Relaxed structures: I41/amd GdVO4(110) on P41212 SiO2(001)

3 cells of GdVO4(110) on 4 of SiO2(001), with [1-10] along [100]; the film is strained by +4.6% and −2.1% in the plane and −0.5% along its normal. The learned potential PET-MAD placed the film on the substrate, for up to three pairs of terminations. DFT then relaxed up to 6 Å on each side of the interface, with the rest of the substrate held and the rest of the film rigid, and the same atoms of each slab alone.

The strained slab of I41/amd GdVO4(110) alone (24 Gd, 96 O and 24 V atoms), relaxed in r2SCAN+rVV10:
144
Lattice="-9.9073 0 0 -4.9536 -9.9073 0 0 0 33.6" pbc="T T F"
O -12.833 -9.806 7.049
O -11.307 -7.346 7.046
O -7.88 -6.504 7.049
O -6.354 -4.043 7.046
O -2.926 -3.201 7.049
O -1.4 -0.741 7.046
V -12.068 -8.576 7.919
V -7.114 -5.274 7.919
V -2.161 -1.972 7.919
Gd -7.114 -8.578 8.081
Gd -12.068 -5.275 8.081
Gd -7.114 -1.973 8.081
O -11.069 -9.7 8.855
O -13.062 -7.451 8.859
O -6.116 -6.398 8.855
O -8.108 -4.149 8.859
O -11.069 -3.095 8.855
O -3.154 -0.846 8.859
O -5.571 -9.098 9.59
O -8.654 -8.054 9.593
O -10.525 -5.796 9.59
O -3.7 -4.752 9.593
O -5.571 -2.493 9.59
O -8.654 -1.449 9.593
V -9.59 -6.925 10.498
Gd -4.637 -6.925 10.475
Gd -9.591 -3.623 10.475
V -4.637 -3.623 10.498
V -9.59 -0.32 10.498
Gd -4.637 -0.32 10.475
O -13.627 -9.132 11.423
O -10.51 -8.021 11.421
O -8.674 -5.83 11.423
O -5.556 -4.718 11.421
O -3.72 -2.527 11.423
O -10.51 -1.416 11.421
O -8.036 -9.687 12.103
O -6.196 -7.466 12.1
O -12.989 -6.384 12.103
O -11.149 -4.164 12.1
O -8.036 -3.082 12.103
O -6.196 -0.862 12.1
Gd -12.066 -8.576 13.024
V -7.115 -8.576 13.025
V -12.068 -5.274 13.025
Gd -7.113 -5.274 13.024
V -7.115 -1.971 13.025
Gd -2.159 -1.972 13.024
O -6.203 -9.706 13.949
O -11.157 -6.403 13.949
O -6.203 -3.101 13.949
O -8.021 -7.447 13.952
O -3.067 -4.145 13.952
O -8.021 -0.842 13.952
O -10.498 -9.098 14.613
O -13.633 -8.055 14.617
O -5.544 -5.796 14.613
O -8.68 -4.752 14.617
O -10.498 -2.493 14.613
O -3.726 -1.45 14.617
Gd -9.589 -6.925 15.541
V -4.637 -6.925 15.54
V -9.591 -3.623 15.54
Gd -4.636 -3.623 15.541
Gd -9.589 -0.32 15.541
V -4.637 -0.321 15.54
O -8.668 -9.109 16.465
O -5.562 -8.044 16.463
O -3.714 -5.807 16.465
O -10.516 -4.742 16.463
O -8.668 -2.504 16.465
O -5.562 -1.439 16.463
O -12.994 -9.695 17.141
O -11.145 -7.459 17.136
O -8.04 -6.393 17.141
O -6.191 -4.157 17.136
O -3.087 -3.09 17.141
O -1.238 -0.854 17.136
V -12.068 -8.576 18.062
Gd -7.113 -8.576 18.061
Gd -12.067 -5.274 18.061
V -7.115 -5.274 18.062
Gd -7.113 -1.972 18.061
V -2.161 -1.971 18.062
O -11.157 -9.706 18.986
O -12.975 -7.447 18.989
O -6.203 -6.403 18.986
O -8.021 -4.145 18.989
O -11.157 -3.101 18.986
O -3.067 -0.842 18.989
O -5.544 -9.098 19.65
O -8.68 -8.055 19.654
O -10.498 -5.796 19.65
O -3.726 -4.752 19.654
O -5.544 -2.493 19.65
O -8.68 -1.45 19.654
V -9.591 -6.925 20.578
Gd -4.636 -6.925 20.578
Gd -9.589 -3.623 20.578
V -4.637 -3.623 20.578
V -9.591 -0.321 20.578
Gd -4.636 -0.32 20.578
O -13.629 -9.108 21.5
O -10.51 -8.046 21.497
O -8.676 -5.805 21.5
O -5.556 -4.743 21.497
O -3.722 -2.503 21.5
O -10.51 -1.441 21.497
O -8.036 -9.682 22.145
O -6.198 -7.47 22.139
O -12.989 -6.38 22.145
O -11.152 -4.167 22.139
O -8.036 -3.077 22.145
O -6.198 -0.865 22.139
Gd -12.067 -8.577 23.099
V -7.115 -8.576 23.055
V -12.068 -5.273 23.055
Gd -7.113 -5.275 23.099
V -7.115 -1.971 23.055
Gd -2.16 -1.972 23.099
O -6.181 -9.701 23.965
O -8.045 -7.453 23.97
O -11.134 -6.398 23.965
O -3.091 -4.151 23.97
O -6.181 -3.096 23.965
O -8.045 -0.848 23.97
O -10.585 -9.084 24.682
O -13.549 -8.07 24.685
O -5.631 -5.782 24.682
O -8.595 -4.767 24.685
O -10.585 -2.479 24.682
O -3.642 -1.465 24.685
Gd -9.593 -6.924 25.422
Gd -4.639 -3.622 25.422
Gd -9.593 -0.319 25.422
V -4.639 -6.925 25.619
V -9.593 -3.623 25.619
V -4.639 -0.321 25.619
O -8.833 -8.998 26.491
O -5.404 -8.155 26.488
O -3.88 -5.695 26.491
O -10.357 -4.852 26.488
O -8.833 -2.393 26.491
O -5.404 -1.55 26.488

The interface (24 Gd, 184 O, 44 Si and 24 V atoms), relaxed in r2SCAN+rVV10:
276
Lattice="-9.9073 0 0 -4.9536 -9.9073 0 0 0 51.84" pbc="T T F"
O -10.695 -8.597 6.588
O -5.742 -8.597 6.588
O -10.695 -3.643 6.588
O -5.742 -3.643 6.588
Si -14.386 -8.964 7.333
Si -9.432 -8.964 7.333
Si -9.432 -4.01 7.333
Si -4.478 -4.01 7.333
O -8.805 -5.474 7.5
O -3.851 -5.474 7.5
O -8.805 -0.521 7.5
O -3.851 -0.521 7.5
O -13.518 -7.991 8.268
O -8.564 -7.991 8.268
O -8.564 -3.037 8.268
O -3.611 -3.037 8.268
Si -8.378 -6.451 8.719
Si -3.424 -6.451 8.719
Si -8.378 -1.497 8.719
Si -3.424 -1.497 8.719
O -11.797 -6.239 9.156
O -6.844 -6.239 9.156
O -6.844 -1.285 9.156
O -1.89 -1.285 9.156
O -9.321 -6.133 9.998
O -4.367 -6.133 9.998
O -9.321 -1.179 9.998
O -4.367 -1.179 9.998
Si -10.861 -5.917 10.431
Si -5.907 -5.917 10.431
Si -5.907 -0.964 10.431
Si -0.954 -0.964 10.431
O -11.071 -9.332 10.869
O -6.117 -9.332 10.869
O -11.071 -4.378 10.869
O -6.117 -4.378 10.869
O -11.21 -6.862 11.689
O -6.256 -6.862 11.689
O -6.256 -1.908 11.689
O -1.303 -1.908 11.689
Si -11.42 -8.395 12.139
Si -6.466 -8.395 12.139
Si -11.42 -3.441 12.139
Si -6.466 -3.441 12.139
O -12.953 -8.605 12.588
O -7.999 -8.605 12.588
O -7.999 -3.651 12.588
O -3.046 -3.651 12.588
O -10.476 -8.733 13.402
O -5.523 -8.733 13.402
O -10.476 -3.779 13.402
O -5.523 -3.779 13.402
Si -13.897 -8.943 13.852
Si -8.943 -8.943 13.852
Si -8.943 -3.989 13.852
Si -3.989 -3.989 13.852
O -8.733 -5.523 14.302
O -3.779 -5.523 14.302
O -8.733 -0.569 14.302
O -3.779 -0.569 14.302
O -13.559 -7.999 15.116
O -8.605 -7.999 15.116
O -8.605 -3.046 15.116
O -3.651 -3.046 15.116
Si -8.395 -6.466 15.566
Si -3.441 -6.466 15.566
Si -8.395 -1.513 15.566
Si -3.441 -1.513 15.566
O -11.815 -6.256 16.016
O -6.862 -6.256 16.016
O -6.862 -1.303 16.016
O -1.908 -1.303 16.016
O -9.338 -6.128 16.83
O -4.385 -6.128 16.83
O -9.338 -1.174 16.83
O -4.385 -1.174 16.83
Si -10.872 -5.918 17.28
Si -5.918 -5.918 17.28
Si -5.918 -0.964 17.28
Si -0.964 -0.964 17.28
O -11.082 -9.338 17.73
O -6.128 -9.338 17.73
O -11.082 -4.385 17.73
O -6.128 -4.385 17.73
O -11.21 -6.862 18.544
O -6.256 -6.862 18.544
O -6.256 -1.908 18.544
O -1.303 -1.908 18.544
Si -11.42 -8.395 18.994
Si -6.466 -8.395 18.994
Si -11.42 -3.441 18.994
Si -6.466 -3.441 18.994
O -3.059 -3.717 19.329
O -8.02 -8.62 19.362
O -12.954 -8.564 19.478
O -7.964 -3.657 19.581
O -5.462 -3.758 20.238
O -10.461 -8.723 20.262
O -5.563 -8.719 20.271
O -10.5 -3.803 20.257
Si -13.936 -8.921 20.709
Si -8.911 -8.949 20.663
Si -3.921 -3.994 20.658
Si -8.992 -3.971 20.798
O -8.8 -0.562 21.099
O -3.733 -0.567 21.128
O -3.714 -5.518 21.172
O -8.813 -5.486 21.324
O -3.334 -3.032 21.816
O -8.433 -8.008 21.884
O -13.698 -7.996 22.009
O -8.836 -2.99 22.074
Si -3.47 -6.479 22.446
Si -3.347 -1.519 22.374
Si -8.502 -1.443 22.413
Si -8.41 -6.522 22.492
O -6.92 -1.359 22.703
O -11.859 -6.49 22.973
O -6.94 -6.15 23.048
O -1.934 -1.097 23.009
O -5.798 -3.749 23.13
O -4.468 -1.455 23.538
Si -5.906 -2.196 23.649
O -4.416 -5.98 23.676
O -9.36 -0.893 23.674
O -9.41 -6.521 23.752
Si -5.847 -5.225 23.772
Si -0.962 -0.64 24.225
Si -10.913 -6.313 24.27
O -6.282 -9.132 24.87
O -11.147 -4.951 25.044
O -6.425 -2.191 25.139
O -11.308 -7.482 25.441
O -6.17 -5.047 25.368
O -1.137 -1.691 25.505
O -13.111 -9.652 26.093
O -8.249 -6.576 26.22
O -3.325 -3.239 26.182
V -12.064 -8.546 26.666
V -7.17 -5.46 26.738
Gd -7.082 -8.559 26.801
V -2.223 -2.187 26.765
Gd -12.099 -5.252 26.93
Gd -7.149 -1.776 27.008
O -7.888 -4.079 27.542
O -2.966 -0.771 27.505
O -11.039 -9.611 27.59
O -12.912 -7.393 27.649
O -6.183 -6.495 27.703
O -11.238 -3.238 27.822
O -10.426 -5.866 28.344
O -5.54 -9.094 28.37
O -5.516 -2.437 28.408
O -8.645 -8.144 28.483
O -3.834 -4.815 28.463
O -8.839 -1.537 28.457
V -9.565 -6.981 29.325
Gd -4.618 -6.965 29.303
Gd -9.533 -3.723 29.257
V -4.671 -3.618 29.34
V -9.65 -0.317 29.343
Gd -4.562 -0.344 29.258
O -13.61 -9.123 30.211
O -10.528 -8.047 30.241
O -8.639 -5.831 30.211
O -3.678 -2.524 30.209
O -5.616 -4.678 30.276
O -0.689 -1.339 30.294
O -8.063 -9.698 30.938
O -6.192 -7.489 30.913
O -13.005 -6.4 30.928
O -11.133 -4.206 30.903
O -8.068 -3.084 30.926
O -6.192 -0.897 30.892
Gd -12.072 -8.59 31.843
V -7.12 -8.59 31.843
V -12.074 -5.288 31.843
Gd -7.119 -5.288 31.843
V -7.12 -1.985 31.843
Gd -2.165 -1.986 31.843
O -6.209 -9.72 32.768
O -8.027 -7.461 32.771
O -11.163 -6.417 32.768
O -3.073 -4.159 32.771
O -6.209 -3.115 32.768
O -8.027 -0.856 32.771
O -10.503 -9.112 33.432
O -13.639 -8.069 33.435
O -5.55 -5.81 33.432
O -8.685 -4.766 33.435
O -10.503 -2.507 33.432
O -3.732 -1.464 33.435
Gd -9.595 -6.939 34.359
V -4.643 -6.939 34.359
V -9.596 -3.637 34.359
Gd -4.641 -3.636 34.359
Gd -9.595 -0.334 34.359
V -4.643 -0.335 34.359
O -8.673 -9.123 35.283
O -5.568 -8.058 35.282
O -3.72 -5.821 35.283
O -10.522 -4.756 35.282
O -8.673 -2.518 35.283
O -5.568 -1.453 35.282
O -13 -9.709 35.959
O -11.151 -7.473 35.955
O -8.046 -6.407 35.959
O -6.197 -4.17 35.955
O -3.092 -3.104 35.959
O -1.244 -0.868 35.955
V -12.074 -8.59 36.881
Gd -7.119 -8.59 36.88
Gd -12.072 -5.288 36.88
V -7.12 -5.288 36.881
Gd -7.119 -1.986 36.88
V -2.167 -1.985 36.881
O -11.163 -9.72 37.805
O -12.981 -7.461 37.808
O -6.209 -6.417 37.805
O -8.027 -4.159 37.808
O -11.163 -3.115 37.805
O -3.073 -0.856 37.808
O -5.55 -9.112 38.469
O -8.685 -8.069 38.473
O -10.503 -5.81 38.469
O -3.732 -4.766 38.473
O -5.55 -2.507 38.469
O -8.685 -1.464 38.473
V -9.596 -6.939 39.396
Gd -4.641 -6.939 39.397
Gd -9.595 -3.636 39.397
V -4.643 -3.637 39.396
V -9.596 -0.335 39.396
Gd -4.642 -0.334 39.397
O -13.635 -9.122 40.318
O -10.516 -8.06 40.315
O -8.681 -5.819 40.318
O -5.562 -4.757 40.315
O -3.728 -2.517 40.318
O -10.516 -1.455 40.315
O -8.041 -9.696 40.963
O -6.204 -7.484 40.958
O -12.995 -6.394 40.963
O -11.158 -4.181 40.958
O -8.041 -3.091 40.963
O -6.204 -0.879 40.958
Gd -12.073 -8.591 41.918
V -7.121 -8.59 41.874
V -12.074 -5.287 41.874
Gd -7.119 -5.289 41.918
V -7.121 -1.985 41.874
Gd -2.166 -1.986 41.918
O -6.187 -9.715 42.783
O -8.05 -7.467 42.788
O -11.14 -6.412 42.783
O -3.097 -4.165 42.788
O -6.187 -3.11 42.783
O -8.05 -0.862 42.788
O -10.591 -9.098 43.501
O -13.555 -8.084 43.504
O -5.637 -5.796 43.501
O -8.601 -4.781 43.504
O -10.591 -2.493 43.501
O -3.647 -1.479 43.504
Gd -9.599 -6.938 44.24
Gd -4.645 -3.636 44.24
Gd -9.599 -0.333 44.24
V -4.645 -6.939 44.438
V -9.598 -3.637 44.438
V -4.645 -0.335 44.438
O -8.839 -9.012 45.309
O -5.409 -8.168 45.307
O -3.885 -5.709 45.309
O -10.363 -4.866 45.307
O -8.839 -2.407 45.309
O -5.409 -1.564 45.307
